Relaxed point defects in Al2WO6 (P-31m)

Each is one defect in a periodic cell, named by the atoms that it adds and removes. Nearby atoms may have rearranged, and its site needn't be the most stable one. Unless it was free, the lattice is the bulk crystal's, which may come from another functional.

Fe in place of one Al atom (Al15FeO48W8, charge -1, atomic moments summing to 3.9 μB), loosely relaxed in r2SCAN:
72
Lattice="9.5107 0 0 4.7553 8.2365 0 2.3777 -4.1182 8.5473" pbc="T T T"
Al 2.387 1.364 0
Fe 9.509 2.743 0.002
Al 4.757 5.491 0
Al 9.509 5.509 0.001
Al 7.125 6.86 0
Al 11.898 6.855 -0.001
O 1.578 -0.001 1.022
O 6.32 -0.016 1.021
O 3.974 1.363 1.027
O 6.342 2.749 1.021
O 3.969 4.123 1.027
O 6.338 5.487 1.028
O 11.1 5.488 1.027
O 8.716 6.881 1.025
O 13.482 6.852 1.03
O 8.654 1.271 1.069
O 11.194 2.746 1.068
O 8.688 4.207 1.074
W 4.755 -0.001 2.14
W 9.503 -0.004 2.136
W 7.132 4.119 2.134
W 11.894 4.116 2.137
O 5.539 -1.368 3.246
O 3.178 -0.002 3.248
O 5.546 1.364 3.234
O 10.304 1.367 3.244
O 7.919 2.745 3.231
O 10.311 4.121 3.248
O 10.301 -1.375 3.256
O 7.931 -0.01 3.258
O 12.692 2.758 3.263
O 5.554 4.126 3.257
O 7.909 5.49 3.265
O 12.683 5.49 3.26
Al 2.371 -1.375 4.279
Al 7.134 -1.373 4.276
Al 7.135 1.366 4.274
Al 11.896 1.377 4.272
Al 4.764 2.748 4.273
Al 9.508 2.742 4.265
Al 9.502 5.486 4.273
Al 14.263 5.496 4.273
O 3.967 -1.368 5.301
O 8.716 -1.365 5.294
O 6.341 0.001 5.289
O 11.092 0.003 5.302
O 3.98 1.374 5.28
O 8.722 1.367 5.289
O 6.349 2.738 5.286
O 11.1 2.751 5.298
O 8.712 4.102 5.28
O 13.464 4.12 5.31
O 6.337 5.481 5.311
O 11.096 5.482 5.303
W 4.753 0.005 6.41
W 9.506 -0.004 6.412
W 7.135 4.114 6.41
W 11.888 4.117 6.406
O 3.214 -2.823 7.48
O 7.903 -2.754 7.523
O 5.542 -1.369 7.522
O 10.206 -1.388 7.472
O 7.925 0.008 7.519
O 12.736 0.105 7.478
O 5.559 1.371 7.517
O 10.299 1.367 7.524
O 7.923 2.739 7.517
O 12.678 2.764 7.52
O 10.315 4.11 7.522
O 15.06 4.112 7.522
Al 9.494 -2.757 8.544
Al 7.129 -1.365 8.546

Fe in place of one Al atom (Al15FeO48W8, charge +1, atomic moments summing to 1.9 μB), loosely relaxed in r2SCAN:
72
Lattice="9.5107 0 0 4.7553 8.2365 0 2.3777 -4.1182 8.5473" pbc="T T T"
Al 2.382 1.371 0.005
Al 4.756 2.74 0
Fe 9.512 2.748 0
Al 4.754 5.49 -0.001
Al 7.135 6.864 0
Al 11.885 6.865 -0.001
O 1.569 -0.001 1.022
O 6.332 -0.002 1.029
O 3.971 1.363 1.031
O 8.715 1.393 1.02
O 11.098 2.739 1.023
O 6.351 2.754 1.026
O 3.951 4.114 1.027
O 8.727 4.105 1.03
O 6.347 5.482 1.031
O 11.099 5.48 1.025
O 8.723 6.863 1.029
O 13.48 6.879 1.028
W 4.752 -0.005 2.133
W 11.898 4.146 2.15
W 9.537 -0.027 2.156
W 7.098 4.117 2.152
O 5.546 -1.364 3.248
O 10.303 -1.372 3.249
O 3.179 -0.003 3.248
O 7.945 0.001 3.241
O 10.291 1.361 3.244
O 7.922 2.758 3.245
O 12.662 2.753 3.237
O 10.317 4.121 3.244
O 7.92 5.473 3.242
O 12.684 5.486 3.245
O 5.537 1.365 3.251
O 5.551 4.115 3.252
Al 7.132 1.375 4.247
Al 2.388 -1.373 4.283
Al 7.132 -1.375 4.272
Al 11.883 1.368 4.273
Al 4.739 2.735 4.273
Al 9.516 2.752 4.265
Al 9.516 5.492 4.272
Al 14.266 5.487 4.301
O 3.975 -1.366 5.304
O 8.727 -1.359 5.303
O 6.339 0.002 5.299
O 11.08 -0.006 5.302
O 3.962 1.351 5.308
O 8.719 1.372 5.299
O 6.341 2.749 5.294
O 11.099 2.752 5.299
O 8.7 4.122 5.306
O 13.463 4.11 5.296
O 6.351 5.481 5.302
O 11.104 5.483 5.297
W 4.79 -0.007 6.394
W 9.502 0.03 6.396
W 7.112 4.089 6.392
W 11.884 4.114 6.413
O 7.917 -2.754 7.514
O 3.172 -2.724 7.522
O 5.54 -1.366 7.52
O 10.303 -1.378 7.524
O 7.938 -0.002 7.518
O 12.676 -0.011 7.52
O 5.539 1.364 7.517
O 10.298 1.361 7.523
O 12.676 2.749 7.515
O 7.919 2.759 7.517
O 10.308 4.119 7.518
O 15.076 4.121 7.523
Al 9.503 -2.749 8.542
Al 11.889 1.368 8.546

Fe in place of one Al atom (Al15FeO48W8, charge +3, atomic moments summing to 3.7 μB), loosely relaxed in r2SCAN:
72
Lattice="9.5107 0 0 4.7553 8.2365 0 2.3777 -4.1182 8.5473" pbc="T T T"
Al 2.388 1.368 0
Fe 9.509 2.743 0.001
Al 9.513 5.501 -0.001
Al 7.135 6.864 0
Al 11.886 6.867 0
O 1.567 0.003 1.022
O 6.333 -0.002 1.03
O 3.968 1.365 1.03
O 8.721 1.407 1.012
O 11.065 2.727 1.013
O 6.36 2.762 1.023
O 3.948 4.111 1.028
O 8.753 4.097 1.014
O 6.352 5.48 1.031
O 11.104 5.47 1.022
O 8.72 6.864 1.03
O 13.48 6.879 1.029
W 4.747 -0.007 2.136
W 9.554 -0.057 2.173
W 7.07 4.124 2.172
W 11.916 4.172 2.169
O 5.548 -1.361 3.249
O 7.946 -0.001 3.236
O 5.531 1.372 3.247
O 10.286 1.359 3.238
O 7.926 2.763 3.236
O 12.652 2.752 3.233
O 10.318 4.125 3.237
O 7.922 5.468 3.239
O 10.305 -1.38 3.254
O 3.176 -0.007 3.251
O 5.545 4.116 3.255
O 12.693 5.487 3.25
Al 7.131 1.377 4.212
Al 9.517 2.759 4.249
Al 2.394 -1.376 4.297
Al 7.134 -1.374 4.273
Al 11.876 1.365 4.273
Al 4.724 2.726 4.274
Al 9.518 5.494 4.273
Al 14.269 5.486 4.336
O 3.978 -1.365 5.31
O 8.728 -1.356 5.311
O 6.344 0.01 5.296
O 11.077 -0.009 5.307
O 3.955 1.343 5.313
O 8.714 1.376 5.292
O 6.338 2.743 5.292
O 11.094 2.752 5.296
O 8.698 4.125 5.307
O 13.466 4.103 5.299
O 6.357 5.482 5.31
O 11.107 5.484 5.297
W 4.815 -0.005 6.377
W 9.484 0.065 6.373
W 7.108 4.06 6.375
W 11.879 4.113 6.41
O 7.92 -2.753 7.515
O 3.17 -2.708 7.532
O 5.534 -1.357 7.524
O 10.334 -1.389 7.534
O 7.944 -0.004 7.518
O 12.65 -0.02 7.533
O 5.535 1.362 7.517
O 10.297 1.354 7.524
O 7.922 2.759 7.515
O 12.677 2.751 7.516
O 10.305 4.117 7.517
O 15.083 4.125 7.524
Al 9.501 -2.752 8.546
Al 7.136 -1.378 8.546
Al 7.132 1.371 8.546

Fe in place of one Al atom (Al15FeO48W8, charge -3, atomic moments summing to 1.9 μB), relaxed in r2SCAN:
72
Lattice="9.5107 0 0 4.7553 8.2365 0 2.3777 -4.1182 8.5473" pbc="T T T"
Al 2.364 1.376 0
Fe 9.509 2.742 0
Al 4.755 5.49 0
Al 9.507 5.475 0
Al 7.129 6.86 0
Al 11.889 6.86 0
O 1.589 0.002 1.015
O 6.342 -0.002 1.019
O 8.711 1.336 1.045
O 3.964 1.365 1.022
O 6.342 2.739 1.015
O 11.13 2.749 1.046
O 3.969 4.118 1.02
O 8.693 4.151 1.049
O 6.334 5.492 1.02
O 11.09 5.486 1.016
O 8.719 6.866 1.02
O 13.471 6.855 1.022
W 4.758 0.001 2.138
W 9.501 0.007 2.128
W 7.143 4.115 2.128
W 11.884 4.104 2.129
O 5.545 -1.37 3.245
O 3.173 -0.004 3.249
O 5.549 1.362 3.242
O 7.92 2.74 3.248
O 10.315 -1.375 3.255
O 7.928 0.004 3.254
O 10.312 1.375 3.252
O 12.684 2.748 3.261
O 5.534 4.117 3.256
O 10.298 4.121 3.257
O 7.922 5.49 3.263
O 12.679 5.504 3.261
Al 2.372 -1.378 4.277
Al 7.14 -1.37 4.273
Al 7.136 1.371 4.295
Al 11.891 1.373 4.273
Al 4.763 2.748 4.273
Al 9.505 2.741 4.268
Al 9.507 5.488 4.273
Al 14.266 5.494 4.251
O 3.963 -1.38 5.29
O 8.724 -1.374 5.293
O 6.353 -0.009 5.285
O 11.103 0.004 5.293
O 3.967 1.373 5.285
O 8.724 1.383 5.291
O 6.333 2.733 5.291
O 11.096 2.749 5.298
O 8.718 4.114 5.284
O 13.465 4.123 5.304
O 6.333 5.487 5.298
O 11.099 5.486 5.301
W 4.742 0.002 6.418
W 9.513 -0.013 6.418
W 7.137 4.127 6.418
W 11.891 4.118 6.409
O 3.187 -2.784 7.497
O 7.925 -2.745 7.527
O 5.541 -1.377 7.531
O 10.27 -1.362 7.501
O 7.918 0.001 7.525
O 12.702 0.027 7.501
O 5.552 1.376 7.527
O 10.307 1.373 7.531
O 7.923 2.737 7.527
O 12.674 2.749 7.523
O 10.306 4.116 7.526
O 15.054 4.121 7.532
Al 9.522 -2.74 8.546
Al 7.131 -1.373 8.546

Fe in place of one Al atom (Al15FeO48W8, charge -2, atomic moments summing to 3 μB), loosely relaxed in r2SCAN:
72
Lattice="9.5107 0 0 4.7553 8.2365 0 2.3777 -4.1182 8.5473" pbc="T T T"
Al 7.108 1.357 -0.001
Fe 9.517 2.747 0
Al 4.752 2.756 0
Al 4.758 5.491 0
Al 9.509 5.502 0.003
Al 7.124 6.857 -0.001
O 1.582 0.001 1.017
O 6.322 -0.021 1.02
O 3.974 1.362 1.024
O 6.337 2.74 1.014
O 3.976 4.124 1.026
O 6.33 5.497 1.023
O 11.095 5.488 1.019
O 8.712 6.876 1.023
O 13.478 6.852 1.03
O 8.649 1.28 1.072
O 11.198 2.737 1.073
O 8.687 4.205 1.08
W 4.755 -0.002 2.141
W 9.505 0.002 2.136
W 7.138 4.118 2.132
W 11.894 4.112 2.135
O 5.539 -1.372 3.244
O 5.545 1.362 3.229
O 10.312 1.37 3.243
O 7.92 2.739 3.232
O 10.302 -1.372 3.263
O 3.175 -0.002 3.251
O 7.93 -0.009 3.253
O 12.702 2.757 3.271
O 5.54 4.132 3.266
O 10.308 4.123 3.25
O 7.906 5.5 3.27
O 12.685 5.497 3.27
Al 2.371 -1.377 4.287
Al 7.136 -1.372 4.273
Al 7.137 1.367 4.273
Al 11.901 1.379 4.273
Al 9.505 2.741 4.259
Al 4.774 2.755 4.273
Al 9.496 5.482 4.273
Al 14.264 5.495 4.273
O 3.971 -1.372 5.297
O 8.714 -1.367 5.294
O 6.349 0 5.277
O 11.098 0.008 5.303
O 3.985 1.383 5.275
O 8.72 1.371 5.283
O 6.35 2.73 5.281
O 11.097 2.749 5.296
O 8.717 4.096 5.277
O 13.463 4.12 5.317
O 6.333 5.489 5.315
O 11.094 5.482 5.302
W 4.754 0.006 6.412
W 9.509 -0.008 6.41
W 7.136 4.122 6.415
W 11.887 4.118 6.405
O 3.231 -2.818 7.466
O 7.899 -2.752 7.527
O 5.545 -1.374 7.527
O 10.19 -1.386 7.475
O 7.919 0.008 7.516
O 12.727 0.09 7.474
O 5.56 1.38 7.519
O 10.304 1.368 7.529
O 7.926 2.731 7.523
O 12.677 2.758 7.522
O 10.312 4.105 7.523
O 15.053 4.116 7.532
Al 4.765 -2.754 8.544
Al 14.274 2.736 8.546

Fe in place of one Al atom (Al15FeO48W8, atomic moments summing to 4.9 μB), relaxed in r2SCAN:
72
Lattice="9.5107 0 0 4.7553 8.2365 0 2.3777 -4.1182 8.5473" pbc="T T T"
Al 7.111 1.359 -0.001
Fe 9.511 2.744 0
Al 4.755 2.752 -0.001
Al 4.755 5.49 -0.001
Al 9.511 5.516 0
Al 7.127 6.859 -0.001
Al 11.895 6.859 0
O 1.574 -0.003 1.025
O 6.324 -0.014 1.025
O 3.979 1.363 1.028
O 6.346 2.756 1.025
O 3.962 4.122 1.028
O 6.337 5.487 1.031
O 11.103 5.481 1.026
O 8.716 6.879 1.026
O 13.481 6.859 1.03
O 8.673 1.31 1.058
O 11.173 2.732 1.058
O 8.689 4.189 1.057
W 4.753 -0.002 2.14
W 9.516 -0.019 2.145
W 7.115 4.125 2.145
W 11.901 4.129 2.145
O 5.542 -1.368 3.247
O 3.178 -0.003 3.25
O 5.543 1.366 3.239
O 10.298 1.361 3.243
O 7.92 2.753 3.232
O 10.316 4.119 3.241
O 10.298 -1.374 3.258
O 7.934 -0.01 3.251
O 12.681 2.757 3.256
O 5.55 4.125 3.258
O 7.911 5.486 3.26
O 12.684 5.484 3.255
Al 2.378 -1.374 4.285
Al 7.132 -1.375 4.273
Al 7.135 1.37 4.254
Al 11.891 1.373 4.273
Al 4.753 2.743 4.273
Al 9.511 2.745 4.261
Al 9.507 5.488 4.273
Al 14.265 5.493 4.293
O 3.971 -1.364 5.306
O 8.715 -1.362 5.296
O 6.337 0.005 5.291
O 11.084 0 5.303
O 3.975 1.366 5.291
O 8.716 1.368 5.289
O 6.349 2.742 5.289
O 11.098 2.751 5.297
O 8.708 4.107 5.285
O 13.466 4.116 5.307
O 6.345 5.481 5.314
O 11.098 5.482 5.3
W 4.772 0.004 6.402
W 9.498 0.013 6.402
W 7.131 4.098 6.401
W 11.886 4.115 6.406
O 3.217 -2.807 7.488
O 7.906 -2.754 7.52
O 5.543 -1.363 7.52
O 10.226 -1.382 7.488
O 7.927 0.007 7.517
O 12.71 0.072 7.489
O 5.551 1.369 7.517
O 10.296 1.364 7.521
O 7.921 2.742 7.516
O 12.681 2.763 7.518
O 10.317 4.107 7.521
O 15.071 4.116 7.522
Al 4.778 -2.759 8.546

Fe in place of one Al atom (Al15FeO48W8, charge +2, atomic moments summing to 2.9 μB), loosely relaxed in r2SCAN:
72
Lattice="9.5107 0 0 4.7553 8.2365 0 2.3777 -4.1182 8.5473" pbc="T T T"
Al 2.39 1.368 -0.001
Al 7.122 1.365 -0.001
Al 4.757 2.74 -0.001
Fe 9.511 2.745 0
Al 4.751 5.488 -0.001
Al 9.514 5.503 0
Al 7.136 6.864 -0.001
Al 11.885 6.866 0
O 1.565 0.002 1.021
O 6.333 -0.001 1.031
O 3.968 1.366 1.031
O 8.719 1.405 1.014
O 11.064 2.724 1.014
O 6.359 2.763 1.023
O 3.947 4.111 1.029
O 8.751 4.097 1.013
O 6.351 5.479 1.031
O 11.104 5.47 1.022
O 8.719 6.864 1.03
O 13.48 6.878 1.03
W 4.748 -0.006 2.134
W 9.55 -0.051 2.17
W 7.074 4.121 2.17
W 11.911 4.17 2.17
O 5.548 -1.361 3.249
O 3.176 -0.005 3.249
O 7.947 -0.001 3.239
O 5.533 1.372 3.25
O 10.286 1.359 3.24
O 7.927 2.764 3.239
O 12.652 2.752 3.232
O 10.32 4.125 3.236
O 7.923 5.468 3.237
O 12.693 5.488 3.249
O 10.305 -1.379 3.253
O 5.547 4.116 3.256
Al 7.132 1.377 4.215
Al 2.397 -1.374 4.292
Al 7.132 -1.375 4.273
Al 11.878 1.366 4.273
Al 4.724 2.726 4.273
Al 9.521 2.761 4.255
Al 9.519 5.495 4.273
Al 14.269 5.487 4.331
O 3.978 -1.363 5.311
O 8.729 -1.356 5.308
O 6.345 0.01 5.297
O 11.076 -0.009 5.306
O 3.956 1.343 5.314
O 8.715 1.376 5.293
O 6.339 2.745 5.291
O 11.096 2.751 5.298
O 8.697 4.127 5.308
O 13.466 4.104 5.297
O 6.358 5.482 5.307
O 11.107 5.484 5.297
W 4.813 -0.007 6.377
W 9.487 0.058 6.377
W 7.107 4.065 6.377
W 11.88 4.113 6.412
O 7.921 -2.753 7.514
O 3.169 -2.708 7.533
O 5.534 -1.357 7.524
O 10.332 -1.39 7.532
O 7.943 -0.003 7.517
O 12.647 -0.019 7.533
O 5.534 1.362 7.516
O 10.295 1.353 7.525
O 7.921 2.758 7.515
O 12.678 2.752 7.515
O 10.305 4.117 7.517
O 15.084 4.123 7.524

One O vacancy (Al16O47W8), loosely relaxed in r2SCAN:
71
Lattice="9.5107 0 0 4.7553 8.2365 0 2.3777 -4.1182 8.5473" pbc="T T T"
Al 9.527 2.745 0.009
Al 4.772 2.751 0.006
Al 4.761 5.502 0.013
Al 9.519 5.484 0.014
O 6.338 -0.003 1.022
O 3.947 1.347 1.017
O 8.744 1.362 1.037
O 6.354 2.739 1.014
O 11.118 2.739 1.025
O 3.958 4.119 1.026
O 8.719 4.111 1.024
O 6.352 5.488 1.025
O 11.106 5.488 1.03
O 8.697 6.882 1.018
O 13.483 6.881 1.043
W 4.763 -0.004 2.138
W 7.137 4.127 2.139
W 11.893 4.112 2.139
W 9.398 0.023 2.211
O 10.298 -1.33 3.223
O 3.155 -0.002 3.222
O 10.313 1.345 3.208
O 7.918 2.736 3.249
O 12.684 2.748 3.242
O 5.559 4.125 3.232
O 10.314 4.109 3.244
O 7.927 5.486 3.247
O 5.534 -1.373 3.256
O 7.867 -0.033 3.262
O 5.538 1.365 3.252
O 12.674 5.484 3.252
Al 2.377 -1.372 4.267
Al 7.102 -1.411 4.315
Al 7.107 1.398 4.316
Al 11.898 1.368 4.261
Al 4.762 2.752 4.267
Al 9.503 2.751 4.279
Al 9.502 5.484 4.279
Al 14.271 5.49 4.267
O 3.966 -1.36 5.306
O 8.718 -1.368 5.293
O 6.335 -0.004 5.312
O 11.085 0.006 5.29
O 3.967 1.365 5.298
O 8.726 1.361 5.287
O 6.324 2.748 5.299
O 11.102 2.739 5.285
O 8.701 4.116 5.303
O 13.462 4.119 5.29
O 6.336 5.506 5.281
O 11.085 5.469 5.305
W 4.751 0.016 6.404
W 9.519 -0.016 6.406
W 7.137 4.129 6.421
W 11.901 4.098 6.409
O 7.913 -2.759 7.515
O 10.31 -1.369 7.514
O 5.576 -1.343 7.505
O 7.951 0.014 7.518
O 12.7 -0.005 7.528
O 10.32 1.348 7.503
O 5.55 1.372 7.525
O 12.676 2.745 7.522
O 10.293 4.119 7.491
O 15.066 4.125 7.529
O 3.184 -2.775 7.581
O 7.932 2.788 7.578
Al 4.803 -2.701 8.474
Al 9.505 -2.749 8.535
Al 9.538 2.708 8.491
Al 14.27 2.748 8.544

One O vacancy (Al16O47W8, charge +1, atomic moments summing to 0.8 μB), loosely relaxed in r2SCAN:
71
Lattice="9.5107 0 0 4.7553 8.2365 0 2.3777 -4.1182 8.5473" pbc="T T T"
Al 9.534 2.73 0.024
Al 4.787 2.768 0.007
Al 4.775 5.507 0.009
Al 9.54 5.468 0.021
O 6.336 -0.005 1.024
O 3.945 1.354 1.008
O 6.359 2.743 1.018
O 11.139 2.722 1.026
O 3.965 4.133 1.032
O 8.725 4.1 1.034
O 6.377 5.509 1.02
O 11.115 5.49 1.03
O 8.696 6.876 1.008
O 8.74 1.348 1.056
O 13.498 6.891 1.054
W 4.753 -0.003 2.131
W 7.141 4.123 2.14
W 11.894 4.114 2.139
W 9.293 0.002 2.262
O 10.288 -1.319 3.203
O 3.143 0 3.208
O 10.288 1.322 3.204
O 5.527 1.362 3.246
O 12.675 2.751 3.242
O 5.554 4.129 3.23
O 10.312 4.105 3.239
O 7.92 5.486 3.246
O 5.524 -1.368 3.251
O 7.825 -0.006 3.291
O 7.907 2.739 3.258
O 12.663 5.493 3.257
Al 2.381 -1.368 4.262
Al 7.075 -1.421 4.346
Al 11.884 1.367 4.251
Al 9.497 2.747 4.281
Al 4.751 2.754 4.252
Al 9.492 5.48 4.274
Al 14.267 5.489 4.258
Al 7.088 1.418 4.354
O 3.97 -1.354 5.306
O 8.714 -1.377 5.285
O 6.331 0.003 5.309
O 11.083 -0.002 5.276
O 3.96 1.371 5.291
O 8.725 1.357 5.297
O 11.096 2.742 5.286
O 6.308 2.763 5.311
O 8.696 4.115 5.307
O 13.453 4.12 5.293
O 6.337 5.51 5.282
O 11.066 5.456 5.316
W 4.739 0.035 6.398
W 9.524 -0.039 6.4
W 7.133 4.138 6.418
W 11.913 4.096 6.401
O 7.912 -2.761 7.51
O 10.316 -1.381 7.518
O 5.617 -1.312 7.483
O 7.97 0.021 7.52
O 12.713 -0.019 7.535
O 10.371 1.314 7.481
O 5.556 1.382 7.525
O 12.673 2.743 7.517
O 10.293 4.113 7.53
O 15.072 4.126 7.539
O 3.207 -2.78 7.616
O 7.957 2.795 7.608
Al 4.849 -2.64 8.402
Al 9.591 2.639 8.407
Al 9.502 -2.751 8.534
Al 14.267 2.749 8.532

One O vacancy (Al40O119W20, charge +2), loosely relaxed in r2SCAN:
179
Lattice="-4.7553 8.2365 8.5473 -4.7553 -8.2365 8.5473 9.5107 8.2365 4.2736" pbc="T T T"
W -0.274 0 2.295
O 0.769 1.303 3.195
O 3.163 2.743 3.242
O -1.613 -2.725 3.256
O -1.732 -0.001 3.299
O -1.613 2.724 3.257
Al 2.378 1.363 4.262
Al -0.019 2.741 4.27
Al 4.756 5.489 4.277
Al 7.117 6.865 4.254
O -0.808 -1.362 5.281
O 1.563 -0.001 5.283
O -0.807 1.359 5.282
O 1.578 2.735 5.277
O -0.811 4.103 5.283
O 3.953 4.111 5.296
O 1.586 5.47 5.291
O 6.352 5.495 5.298
O 3.964 6.872 5.298
O 6.342 8.236 5.303
W -2.382 -4.092 6.395
W -0.002 -0.002 6.42
W -2.383 4.091 6.396
W 2.375 4.101 6.401
W 4.743 8.236 6.415
O -3.937 -4.141 7.53
O -1.597 -2.742 7.513
O -3.982 -1.368 7.528
O 0.782 -1.362 7.513
O -1.579 -0.001 7.515
O -3.982 1.366 7.528
O 0.781 1.359 7.513
O -1.597 2.74 7.512
O 3.169 2.74 7.519
O -3.937 4.14 7.53
O 0.814 4.09 7.519
O 5.554 4.124 7.519
O -1.494 5.423 7.466
O 3.145 5.476 7.511
O 0.787 6.87 7.52
O 5.523 6.87 7.534
O 3.17 8.236 7.519
O 5.524 9.601 7.535
O -3.918 -6.918 7.608
O -3.917 6.916 7.607
Al -2.27 6.728 8.366
Al 2.374 1.371 8.547
Al -0.005 2.735 8.55
Al 4.764 2.75 8.538
Al 4.715 5.481 8.535
Al 2.376 6.864 8.548
Al 2.377 9.609 8.547
Al 4.716 10.991 8.534
Al -4.728 -5.509 8.567
Al -4.759 -2.759 8.555
Al -0.004 -2.737 8.55
Al -2.389 -1.374 8.551
Al -2.389 1.372 8.551
Al -4.759 2.758 8.555
Al -4.728 5.508 8.565
Al 0.048 5.463 8.556
Al 7.064 6.818 8.634
Al 7.065 9.653 8.634
O -0.814 6.874 9.543
O -0.815 9.598 9.543
O -3.123 -5.548 9.559
O -0.795 -4.118 9.57
O -3.167 -2.773 9.572
O -0.794 -1.364 9.571
O -3.184 -0.001 9.575
O 1.579 -0.001 9.574
O -0.795 1.363 9.571
O 3.991 1.365 9.602
O 1.593 2.743 9.579
O -3.167 2.771 9.572
O -0.795 4.116 9.57
O 3.951 4.105 9.573
O -3.123 5.546 9.559
O 1.602 5.479 9.581
O 6.293 5.474 9.591
O 3.954 6.871 9.577
O 1.564 8.236 9.57
O 6.316 8.236 9.601
O 3.955 9.602 9.578
O 1.602 10.993 9.581
O 6.293 10.998 9.591
O 3.951 12.367 9.572
W -2.369 -4.126 10.684
W -4.762 -0.001 10.681
W -0.009 -0.001 10.681
W -2.368 4.125 10.684
W 2.384 4.104 10.694
W -0.003 8.236 10.667
W 4.726 8.236 10.702
W 2.384 12.368 10.694
O -3.985 6.932 11.74
O -1.62 8.237 11.747
O -3.955 -4.147 11.777
O -6.345 -2.763 11.793
O -1.59 -2.768 11.789
O -3.97 -1.37 11.797
O 0.781 -1.366 11.79
O -6.335 0 11.799
O -1.582 -0.001 11.794
O 3.192 0 11.806
O -3.97 1.368 11.797
O 0.78 1.365 11.79
O 3.187 2.737 11.806
O -6.344 2.763 11.793
O -1.589 2.767 11.788
O -3.956 4.145 11.776
O 0.806 4.114 11.796
O -1.592 5.493 11.79
O 3.166 5.472 11.803
O 0.772 6.876 11.784
O 3.16 8.236 11.803
O 0.771 9.596 11.784
O 3.166 11 11.802
O 0.806 12.358 11.796
O 3.187 13.735 11.806
Al -4.754 -2.756 12.813
Al -7.13 -1.376 12.815
Al -2.378 -1.384 12.81
Al -7.13 1.376 12.815
Al -2.378 1.383 12.809
Al 2.36 1.37 12.801
Al 0.001 2.747 12.825
Al -4.754 2.756 12.813
Al -4.773 5.496 12.813
Al -0.004 5.491 12.819
Al -2.375 6.874 12.81
Al 2.373 6.858 12.825
Al 2.373 9.614 12.825
Al -0.004 10.981 12.818
O -3.18 -0.001 13.849
O -0.792 1.364 13.846
O 1.597 2.741 13.845
O -3.169 2.766 13.837
O -5.567 4.133 13.829
O -0.802 4.124 13.844
O -3.177 5.5 13.823
O 1.588 5.475 13.848
O -0.791 6.88 13.84
O 1.571 8.236 13.847
O -0.792 9.592 13.841
O 1.588 10.997 13.847
O -5.543 -1.359 13.853
O 3.993 1.335 13.874
O -5.543 1.359 13.853
O 3.961 4.092 13.858
O 3.964 6.866 13.853
O 3.964 9.605 13.853
O 3.961 12.38 13.858
O 3.994 15.138 13.873
W -4.721 -0.001 14.937
W -2.381 4.135 14.948
W 2.374 4.113 14.956
W 0 8.237 14.954
W 2.374 12.359 14.956
O -6.25 2.812 16.013
O -6.363 -0.001 16.1
O -3.969 1.365 16.067
O -1.609 2.76 16.059
O -3.941 4.144 16.066
O 0.799 4.112 16.066
O -1.586 5.495 16.066
O 0.788 6.871 16.072
O -1.572 8.236 16.087
O 0.788 9.602 16.072
Al -7.025 1.507 16.914
Al -4.707 2.772 17.103
Al 0.009 5.486 17.086
Al -2.38 6.864 17.095
O -3.161 5.493 18.126
O 1.597 5.484 18.128
O -0.763 6.872 18.149
O 1.572 8.236 18.134
O 1.597 10.988 18.127
W -0.006 8.237 19.217

One interstitial H atom (Al16HO48W8, charge +1), loosely relaxed in r2SCAN:
73
Lattice="9.5107 0 0 4.7553 8.2365 0 2.3777 -4.1182 8.5473" pbc="T T T"
Al 9.518 2.756 0.007
Al 9.516 5.492 0.008
O 6.362 0.005 1.01
O 3.986 1.361 1.022
O 8.727 1.359 1.028
O 6.354 2.75 1.016
O 11.107 2.757 1.025
O 3.953 4.128 1.024
O 8.708 4.12 1.03
O 6.349 5.491 1.025
O 11.111 5.5 1.019
O 8.741 6.89 1.025
O 13.487 6.888 1.023
O 1.689 0.007 1.119
H 2.313 0.008 2.006
W 4.847 0.009 2.095
W 7.124 4.12 2.132
W 11.886 4.129 2.133
W 9.355 0.004 2.202
O 5.528 -1.348 3.247
O 10.266 -1.338 3.236
O 3.088 0.01 3.154
O 10.265 1.347 3.233
O 12.664 2.759 3.239
O 5.548 4.127 3.244
O 10.302 4.124 3.238
O 7.906 5.491 3.24
O 7.872 0.007 3.269
O 5.528 1.366 3.251
O 7.898 2.749 3.254
O 12.654 5.502 3.253
Al 2.363 -1.369 4.267
Al 7.104 -1.393 4.334
Al 7.105 1.404 4.334
Al 11.873 1.383 4.269
Al 4.734 2.761 4.269
Al 9.496 2.753 4.265
Al 9.49 5.49 4.262
Al 14.25 5.495 4.272
O 8.716 -1.359 5.3
O 3.956 -1.35 5.279
O 6.325 0.005 5.307
O 11.08 0.006 5.288
O 3.955 1.361 5.28
O 8.714 1.374 5.302
O 6.323 2.772 5.316
O 11.088 2.756 5.29
O 8.693 4.122 5.298
O 13.447 4.125 5.296
O 6.339 5.49 5.301
O 11.069 5.478 5.307
W 4.736 0.006 6.406
W 9.514 0.008 6.408
W 7.133 4.135 6.409
W 11.878 4.114 6.405
O 3.17 -2.755 7.543
O 7.913 -2.749 7.51
O 5.547 -1.351 7.509
O 10.312 -1.355 7.51
O 7.944 0.009 7.516
O 12.691 0.006 7.52
O 5.549 1.368 7.506
O 10.307 1.366 7.516
O 7.924 2.778 7.541
O 12.671 2.754 7.511
O 10.306 4.123 7.52
O 15.062 4.129 7.515
Al 4.773 -2.718 8.517
Al 9.512 -2.724 8.497
Al 7.138 -1.36 8.541
Al 7.141 1.375 8.54
Al 9.525 2.734 8.523
Al 14.271 2.737 8.497
